Relaxed crystal structures

Ba2Te3 (P-1), relaxed in r2SCAN:
{"group": "P-1", "cell": {"a": 5.312, "b": 5.946, "c": 7.175, "alpha": 84.89, "beta": 79.26, "gamma": 73.85}, "sites": [["Ba", "2i", 0.3379, 0.2856, 0.2345], ["Te", "1a", 0, 0, 0], ["Te", "2i", 0.294, 0.3066, 0.7259]]}

Ba2Te3 (I41md), relaxed in r2SCAN:
{"group": "I4_1md", "cell": {"a": 6.595, "c": 18.123}, "sites": [["Ba", "4a", 0, 0, 0.188], ["Ba", "4a", 0, 0, 0.5825], ["Te", "4a", 0, 0, 0.3868], ["Te", "8b", 0, 0.2116, 0.0044]]}

Ti3SnO8 (P2), relaxed in PBEsol:
{"group": "P2", "cell": {"a": 4.597, "b": 5.581, "c": 4.959, "beta": 90.55}, "sites": [["Ti", "1a", 0, 0, 0], ["Ti", "1b", 0, 0.6581, 0.5], ["Ti", "1c", 0.5, 0.5149, 0], ["Sn", "1d", 0.5, 0.1576, 0.5], ["O", "2e", 0.2183, 0.9287, 0.6779], ["O", "2e", 0.2319, 0.7063, 0.1757], ["O", "2e", 0.2647, 0.2106, 0.1531], ["O", "2e", 0.2693, 0.4462, 0.675]]}

Ti3SnO8 (P2), relaxed in r2SCAN:
{"group": "P2", "cell": {"a": 4.641, "b": 3.019, "c": 9.293, "beta": 89.9}, "sites": [["Sn", "1a", 0, 0, 0], ["Ti", "1b", 0, 0.0314, 0.5], ["Ti", "2e", 0.5009, 0.5257, 0.2566], ["O", "2e", 0.3125, -0.0004, 0.1601], ["O", "2e", 0.3038, -0.0008, 0.6485], ["O", "2e", 0.7953, 0.4996, 0.104], ["O", "2e", 0.1944, 0.4994, 0.4042]]}
